Relaxed structures from a DFT study of GeH4 adsorbed on bare anatase TiO2(101)

They can include metastable forms and reference structures, such as a clean host or a free molecule. Learned potentials proposed many of the starting structures, and made any amorphous part.

A slab (GeH4O96Ti48), relaxed in r2SCAN+rVV10 with the first 36 atoms held:
149
Lattice="11.3252 0 0 0 10.2475 0 0 0 30" pbc="T T F"
O 3.773 1.525 5
O 7.548 1.525 5
O 11.323 1.525 5
O 1.885 6.649 5
O 5.661 6.649 5
O 9.436 6.649 5
O 1.886 3.627 5.66
O 5.661 3.627 5.66
O 9.436 3.627 5.66
O 3.773 8.751 5.66
O 7.548 8.751 5.66
O 11.323 8.751 5.66
Ti 3.774 3.12 5.878
Ti 7.549 3.12 5.878
Ti 11.324 3.12 5.878
Ti 1.886 8.243 5.878
Ti 5.661 8.243 5.878
Ti 9.436 8.243 5.878
Ti 3.773 0.345 6.408
Ti 7.548 0.345 6.408
Ti 11.323 0.345 6.408
O 3.773 5.083 6.402
O 7.548 5.083 6.402
O 11.323 5.083 6.402
Ti 1.885 5.469 6.408
Ti 5.66 5.469 6.408
Ti 9.435 5.469 6.408
O 1.886 10.207 6.402
O 5.661 10.207 6.402
O 9.436 10.207 6.402
O 3.773 2.171 7.378
O 7.549 2.171 7.378
O 11.324 2.171 7.378
O 1.886 7.295 7.378
O 5.661 7.295 7.378
O 9.436 7.295 7.378
O 1.886 5.038 8.454
O 5.66 5.039 8.451
O 9.436 5.039 8.451
O 3.774 10.164 8.451
O 7.548 10.164 8.45
O 11.323 10.165 8.451
Ti 3.773 1.669 9.321
Ti 7.548 1.67 9.321
Ti 11.324 1.67 9.321
Ti 1.886 6.788 9.322
Ti 5.661 6.792 9.322
Ti 9.436 6.792 9.322
O 1.886 2.069 9.371
O 5.661 2.07 9.371
O 9.436 2.07 9.371
O 3.773 7.191 9.371
O 7.548 7.192 9.37
O 11.324 7.191 9.371
O 3.773 3.564 9.946
O 7.548 3.564 9.945
O 11.324 3.564 9.946
O 1.886 8.688 9.94
O 5.661 8.688 9.941
O 9.436 8.688 9.941
Ti 1.886 3.949 9.998
Ti 5.661 3.951 9.991
Ti 9.436 3.951 9.991
Ti -0.001 9.073 9.988
Ti 3.772 9.073 9.989
Ti 7.548 9.074 9.988
O 0 0.608 10.844
O 3.772 0.608 10.845
O 7.548 0.608 10.843
O 1.886 5.729 10.847
O 5.661 5.732 10.845
O 9.435 5.731 10.844
O 1.886 3.521 11.97
O 5.659 3.526 11.961
O 9.438 3.526 11.961
O 0 8.65 11.955
O 3.772 8.65 11.957
O 7.548 8.65 11.957
Ti -0.001 0.188 12.808
Ti 3.773 0.186 12.811
Ti 7.548 0.186 12.811
Ti 1.886 5.301 12.817
Ti 5.661 5.308 12.815
Ti 9.435 5.308 12.815
O 1.886 0.572 12.867
O 5.661 0.573 12.859
O 9.436 0.573 12.859
O 3.773 5.693 12.861
O 7.548 5.694 12.861
O 11.324 5.693 12.859
O 3.773 2.063 13.446
O 7.548 2.067 13.431
O 11.324 2.063 13.447
O 1.886 7.188 13.434
O 5.661 7.189 13.434
O 9.435 7.189 13.432
Ti 1.886 2.464 13.507
Ti 5.661 2.466 13.485
Ti 9.435 2.467 13.485
Ti 0 7.587 13.475
Ti 3.772 7.588 13.479
Ti 7.548 7.591 13.481
O 3.777 9.341 14.347
O 7.548 9.344 14.348
O 11.32 9.34 14.344
O 1.886 4.221 14.36
O 5.66 4.222 14.354
O 9.437 4.222 14.353
O 5.673 1.972 15.43
O 9.422 1.973 15.43
O 3.773 7.091 15.427
O 7.549 7.091 15.43
O 11.322 7.09 15.424
O 1.889 1.97 15.456
Ti 1.885 3.792 16.405
Ti 5.659 3.8 16.397
Ti 9.438 3.8 16.398
O 3.772 4.189 16.398
O 7.549 4.19 16.396
O 11.324 4.191 16.395
Ti -0.001 8.93 16.371
Ti 3.773 8.927 16.382
Ti 7.548 8.918 16.393
O 1.886 9.319 16.371
O 5.663 9.31 16.383
O 9.433 9.31 16.381
Ti 5.665 1.021 16.927
Ti 9.43 1.02 16.926
Ti 3.77 6.15 16.93
Ti 7.549 6.144 16.93
Ti 0.001 6.152 16.928
Ti 1.886 1.016 16.973
O 3.784 0.521 17.136
O 11.314 0.52 17.128
O 7.548 0.511 17.161
O 1.885 5.645 17.159
O 5.66 5.643 17.156
O 9.438 5.644 17.157
O 1.881 2.632 17.824
O 5.66 2.621 17.804
O 9.441 2.62 17.805
O 7.549 7.745 17.805
O 0.009 7.76 17.796
O 3.766 7.754 17.799
H 2.045 0.017 19.04
H 11.127 9.937 20.049
Ge 1.288 9.718 20.259
H 1.632 8.25 20.39
H 1.786 0.266 21.455

A slab (GeH4O96Ti48), relaxed in r2SCAN+rVV10 with the first 36 atoms held:
149
Lattice="11.3252 0 0 0 10.2475 0 0 0 30" pbc="T T F"
O 3.773 1.525 5
O 7.548 1.525 5
O 11.323 1.525 5
O 1.885 6.649 5
O 5.661 6.649 5
O 9.436 6.649 5
O 1.886 3.627 5.66
O 5.661 3.627 5.66
O 9.436 3.627 5.66
O 3.773 8.751 5.66
O 7.548 8.751 5.66
O 11.323 8.751 5.66
Ti 3.774 3.12 5.878
Ti 7.549 3.12 5.878
Ti 11.324 3.12 5.878
Ti 1.886 8.243 5.878
Ti 5.661 8.243 5.878
Ti 9.436 8.243 5.878
Ti 3.773 0.345 6.408
Ti 7.548 0.345 6.408
Ti 11.323 0.345 6.408
O 3.773 5.083 6.402
O 7.548 5.083 6.402
O 11.323 5.083 6.402
Ti 1.885 5.469 6.408
Ti 5.66 5.469 6.408
Ti 9.435 5.469 6.408
O 1.886 10.207 6.402
O 5.661 10.207 6.402
O 9.436 10.207 6.402
O 3.773 2.171 7.378
O 7.549 2.171 7.378
O 11.324 2.171 7.378
O 1.886 7.295 7.378
O 5.661 7.295 7.378
O 9.436 7.295 7.378
O 1.886 5.038 8.453
O 5.66 5.039 8.451
O 9.436 5.039 8.451
O 3.773 10.164 8.451
O 7.548 10.164 8.45
O 11.323 10.164 8.451
Ti 3.773 1.669 9.321
Ti 7.548 1.669 9.321
Ti 11.324 1.669 9.321
Ti 1.886 6.789 9.322
Ti 5.661 6.792 9.322
Ti 9.436 6.793 9.322
O 1.886 2.069 9.372
O 5.661 2.069 9.37
O 9.436 2.069 9.371
O 3.773 7.192 9.371
O 7.548 7.192 9.37
O 11.324 7.192 9.371
O 3.773 3.564 9.945
O 7.548 3.564 9.944
O 11.324 3.564 9.945
O 1.886 8.688 9.941
O 5.661 8.688 9.942
O 9.436 8.688 9.941
Ti 1.886 3.949 9.997
Ti 5.661 3.951 9.991
Ti 9.436 3.951 9.991
Ti -0.001 9.073 9.989
Ti 3.772 9.073 9.989
Ti 7.548 9.074 9.988
O 0 0.608 10.845
O 3.772 0.608 10.845
O 7.548 0.607 10.843
O 1.886 5.729 10.846
O 5.661 5.732 10.844
O 9.435 5.732 10.844
O 1.886 3.522 11.969
O 5.658 3.526 11.96
O 9.439 3.526 11.96
O -0.001 8.649 11.957
O 3.772 8.649 11.957
O 7.548 8.649 11.957
Ti -0.001 0.186 12.811
Ti 3.773 0.186 12.811
Ti 7.548 0.185 12.811
Ti 1.886 5.301 12.816
Ti 5.661 5.308 12.814
Ti 9.436 5.308 12.814
O 1.886 0.571 12.866
O 5.66 0.572 12.86
O 9.436 0.572 12.86
O 3.773 5.693 12.861
O 7.548 5.693 12.861
O 11.324 5.693 12.86
O 3.773 2.063 13.444
O 7.548 2.067 13.428
O 11.323 2.063 13.446
O 1.886 7.188 13.434
O 5.661 7.189 13.434
O 9.436 7.189 13.434
Ti 1.886 2.463 13.504
Ti 5.661 2.466 13.483
Ti 9.435 2.466 13.483
Ti 0 7.587 13.479
Ti 3.772 7.588 13.479
Ti 7.548 7.59 13.481
O 3.775 9.341 14.348
O 7.548 9.342 14.349
O 11.322 9.34 14.347
O 1.885 4.221 14.359
O 5.66 4.221 14.353
O 9.437 4.221 14.353
O 5.674 1.971 15.428
O 9.42 1.972 15.427
O 3.772 7.09 15.427
O 7.548 7.089 15.43
O 11.324 7.09 15.427
O 1.889 1.969 15.452
Ti 1.885 3.792 16.401
Ti 5.659 3.798 16.396
Ti 9.438 3.798 16.396
O 3.773 4.187 16.395
O 7.549 4.187 16.395
O 11.324 4.188 16.394
Ti 3.774 8.924 16.383
Ti 7.548 8.915 16.393
Ti 11.323 8.926 16.381
O 1.886 9.317 16.38
O 5.663 9.308 16.382
O 9.432 9.307 16.382
Ti 5.666 1.019 16.925
Ti 9.43 1.019 16.923
Ti 0 6.149 16.93
Ti 3.771 6.148 16.93
Ti 7.548 6.142 16.93
Ti 1.887 1.012 16.967
O 3.785 0.52 17.134
O 11.311 0.52 17.125
O 7.548 0.509 17.161
O 1.885 5.643 17.158
O 5.66 5.64 17.155
O 9.437 5.64 17.157
O 1.883 2.632 17.822
O 5.659 2.618 17.803
O 9.441 2.617 17.803
O 7.548 7.742 17.805
O 0.001 7.754 17.799
O 3.77 7.751 17.799
H 1.951 -0.001 19.007
H 0.168 1.321 20.12
Ge 1.491 0.615 20.341
H 2.569 1.575 20.802
H 1.342 9.692 21.298

A slab (GeH4O96Ti48), relaxed in r2SCAN+rVV10 with the first 36 atoms held:
149
Lattice="11.3252 0 0 0 10.2475 0 0 0 30" pbc="T T F"
O 3.773 1.525 5
O 7.548 1.525 5
O 11.323 1.525 5
O 1.885 6.649 5
O 5.661 6.649 5
O 9.436 6.649 5
O 1.886 3.627 5.66
O 5.661 3.627 5.66
O 9.436 3.627 5.66
O 3.773 8.751 5.66
O 7.548 8.751 5.66
O 11.323 8.751 5.66
Ti 3.774 3.12 5.878
Ti 7.549 3.12 5.878
Ti 11.324 3.12 5.878
Ti 1.886 8.243 5.878
Ti 5.661 8.243 5.878
Ti 9.436 8.243 5.878
Ti 3.773 0.345 6.408
Ti 7.548 0.345 6.408
Ti 11.323 0.345 6.408
O 3.773 5.083 6.402
O 7.548 5.083 6.402
O 11.323 5.083 6.402
Ti 1.885 5.469 6.408
Ti 5.66 5.469 6.408
Ti 9.435 5.469 6.408
O 1.886 10.207 6.402
O 5.661 10.207 6.402
O 9.436 10.207 6.402
O 3.773 2.171 7.378
O 7.549 2.171 7.378
O 11.324 2.171 7.378
O 1.886 7.295 7.378
O 5.661 7.295 7.378
O 9.436 7.295 7.378
O 1.886 5.038 8.454
O 5.66 5.039 8.451
O 9.436 5.039 8.451
O 3.773 10.165 8.451
O 7.548 10.164 8.45
O 11.323 10.164 8.451
Ti 3.773 1.67 9.321
Ti 7.548 1.67 9.321
Ti 11.324 1.669 9.321
Ti 1.886 6.788 9.322
Ti 5.661 6.792 9.322
Ti 9.436 6.792 9.322
O 1.886 2.069 9.371
O 5.661 2.07 9.37
O 9.436 2.07 9.371
O 3.773 7.191 9.371
O 7.548 7.192 9.37
O 11.324 7.191 9.371
O 3.773 3.564 9.946
O 7.548 3.564 9.945
O 11.324 3.564 9.946
O 1.886 8.688 9.94
O 5.661 8.688 9.941
O 9.436 8.688 9.941
Ti 1.886 3.949 9.998
Ti 5.661 3.951 9.991
Ti 9.436 3.951 9.991
Ti -0.001 9.073 9.989
Ti 3.772 9.073 9.988
Ti 7.549 9.074 9.988
O 0 0.608 10.845
O 3.772 0.608 10.844
O 7.548 0.608 10.843
O 1.886 5.729 10.847
O 5.662 5.731 10.844
O 9.436 5.732 10.845
O 1.886 3.521 11.97
O 5.659 3.526 11.961
O 9.438 3.526 11.961
O 0 8.65 11.957
O 3.772 8.65 11.955
O 7.549 8.65 11.957
Ti -0.001 0.186 12.811
Ti 3.772 0.188 12.808
Ti 7.548 0.186 12.811
Ti 1.885 5.301 12.817
Ti 5.662 5.308 12.815
Ti 9.436 5.308 12.815
O 1.886 0.571 12.867
O 5.66 0.573 12.859
O 9.436 0.573 12.859
O 3.773 5.693 12.859
O 7.549 5.694 12.861
O 11.324 5.693 12.861
O 3.773 2.063 13.447
O 7.548 2.067 13.431
O 11.324 2.063 13.446
O 1.886 7.188 13.434
O 5.661 7.189 13.432
O 9.436 7.189 13.434
Ti 1.885 2.464 13.507
Ti 5.661 2.467 13.485
Ti 9.436 2.466 13.485
Ti 0 7.588 13.479
Ti 3.772 7.586 13.475
Ti 7.549 7.591 13.481
O 3.777 9.34 14.344
O 7.549 9.344 14.348
O 11.319 9.341 14.347
O 1.886 4.221 14.36
O 5.66 4.222 14.353
O 9.437 4.222 14.354
O 5.675 1.973 15.43
O 9.424 1.972 15.43
O 3.775 7.09 15.424
O 7.548 7.091 15.43
O 11.324 7.091 15.427
O 1.883 1.97 15.456
Ti 1.886 3.792 16.405
Ti 5.659 3.8 16.398
Ti 9.437 3.8 16.397
O -0.001 4.189 16.398
O 3.773 4.191 16.395
O 7.548 4.189 16.396
Ti -0.001 8.927 16.382
Ti 3.773 8.93 16.371
Ti 7.549 8.918 16.393
O 1.885 9.319 16.371
O 5.663 9.31 16.381
O 9.433 9.31 16.383
Ti 5.666 1.02 16.926
Ti 9.431 1.021 16.927
Ti 0.001 6.15 16.93
Ti 7.548 6.144 16.93
Ti 3.771 6.152 16.928
Ti 1.886 1.016 16.973
O 3.783 0.52 17.129
O 11.313 0.52 17.136
O 7.548 0.511 17.161
O 1.886 5.645 17.159
O 5.659 5.644 17.157
O 9.437 5.643 17.155
O 1.891 2.632 17.824
O 5.656 2.62 17.804
O 9.437 2.621 17.804
O 7.548 7.745 17.805
O 0.005 7.754 17.799
O 3.763 7.76 17.795
H 1.725 0.017 19.039
H 3.961 9.918 20.055
Ge 2.474 9.702 20.256
H 2.123 8.234 20.371
H 1.973 0.24 21.457

A slab (GeH4O96Ti48), relaxed in r2SCAN+rVV10 with the first 36 atoms held:
149
Lattice="11.3252 0 0 0 10.2475 0 0 0 30" pbc="T T F"
O 3.773 1.525 5
O 7.548 1.525 5
O 11.323 1.525 5
O 1.885 6.649 5
O 5.661 6.649 5
O 9.436 6.649 5
O 1.886 3.627 5.66
O 5.661 3.627 5.66
O 9.436 3.627 5.66
O 3.773 8.751 5.66
O 7.548 8.751 5.66
O 11.323 8.751 5.66
Ti 3.774 3.12 5.878
Ti 7.549 3.12 5.878
Ti 11.324 3.12 5.878
Ti 1.886 8.243 5.878
Ti 5.661 8.243 5.878
Ti 9.436 8.243 5.878
Ti 3.773 0.345 6.408
Ti 7.548 0.345 6.408
Ti 11.323 0.345 6.408
O 3.773 5.083 6.402
O 7.548 5.083 6.402
O 11.323 5.083 6.402
Ti 1.885 5.469 6.408
Ti 5.66 5.469 6.408
Ti 9.435 5.469 6.408
O 1.886 10.207 6.402
O 5.661 10.207 6.402
O 9.436 10.207 6.402
O 3.773 2.171 7.378
O 7.549 2.171 7.378
O 11.324 2.171 7.378
O 1.886 7.295 7.378
O 5.661 7.295 7.378
O 9.436 7.295 7.378
O 1.886 5.039 8.454
O 5.66 5.04 8.451
O 9.436 5.04 8.451
O 3.774 10.164 8.451
O 7.548 10.164 8.45
O 11.324 10.164 8.451
Ti -0.001 1.67 9.321
Ti 3.773 1.669 9.321
Ti 7.549 1.67 9.321
Ti 1.886 6.789 9.322
Ti 5.661 6.793 9.322
Ti 9.436 6.793 9.322
O 1.886 2.069 9.371
O 5.661 2.07 9.37
O 9.436 2.07 9.371
O -0.001 7.192 9.371
O 3.773 7.192 9.371
O 7.549 7.193 9.37
O 3.774 3.564 9.945
O 7.549 3.565 9.945
O 11.324 3.564 9.946
O 1.886 8.688 9.941
O 5.661 8.688 9.942
O 9.437 8.688 9.942
Ti 1.886 3.949 9.998
Ti 5.661 3.951 9.991
Ti 9.436 3.951 9.991
Ti 0 9.074 9.989
Ti 3.773 9.074 9.99
Ti 7.549 9.074 9.989
O 0 0.609 10.844
O 3.772 0.609 10.845
O 7.549 0.608 10.843
O 1.887 5.73 10.847
O 5.662 5.732 10.845
O 9.436 5.732 10.844
O 1.887 3.522 11.969
O 5.659 3.526 11.961
O 9.438 3.527 11.961
O 0 8.651 11.957
O 3.774 8.651 11.958
O 7.549 8.65 11.958
Ti 0 0.188 12.811
Ti 3.773 0.187 12.812
Ti 7.549 0.186 12.811
Ti 1.888 5.302 12.815
Ti 5.662 5.309 12.814
Ti 9.437 5.309 12.814
O 1.887 0.573 12.865
O 5.661 0.574 12.859
O 9.437 0.573 12.859
O 0 5.694 12.86
O 3.774 5.694 12.862
O 7.549 5.695 12.861
O -0.001 2.064 13.445
O 3.774 2.064 13.447
O 7.549 2.067 13.432
O 1.887 7.189 13.433
O 5.662 7.19 13.434
O 9.437 7.19 13.434
Ti 1.886 2.463 13.506
Ti 5.662 2.467 13.485
Ti 9.436 2.468 13.484
Ti 0.001 7.588 13.478
Ti 3.773 7.589 13.48
Ti 7.549 7.591 13.481
O 3.776 9.343 14.348
O 7.549 9.345 14.349
O 11.323 9.343 14.347
O 1.887 4.222 14.357
O 5.663 4.222 14.353
O 9.438 4.222 14.353
O 5.674 1.973 15.43
O 9.427 1.973 15.43
O 0.001 7.093 15.425
O 3.775 7.095 15.428
O 7.55 7.093 15.43
O 1.885 1.968 15.455
Ti 1.889 3.796 16.398
Ti 5.662 3.801 16.396
Ti 9.44 3.8 16.396
O 0 4.191 16.393
O 3.776 4.193 16.391
O 7.551 4.19 16.394
Ti -0.001 8.928 16.38
Ti 3.772 8.929 16.386
Ti 7.548 8.92 16.393
O 1.886 9.323 16.381
O 5.664 9.312 16.385
O 9.435 9.312 16.382
Ti 5.667 1.023 16.928
Ti 9.431 1.022 16.927
Ti 0.003 6.15 16.927
Ti 7.551 6.145 16.93
Ti 3.774 6.151 16.93
Ti 1.89 1.02 16.977
O 3.784 0.523 17.14
O 11.313 0.519 17.148
O 7.55 0.513 17.162
O 1.888 5.647 17.155
O 5.662 5.644 17.156
O 9.439 5.643 17.156
O 1.893 2.644 17.819
O 5.661 2.623 17.804
O 9.441 2.622 17.805
O 7.551 7.747 17.805
O 0.003 7.754 17.796
O 3.769 7.755 17.8
H 2.011 0.075 19.063
H 0.278 1.546 20.07
Ge 1.031 0.242 20.24
H 0.097 9.295 20.219
H 1.887 0.26 21.494
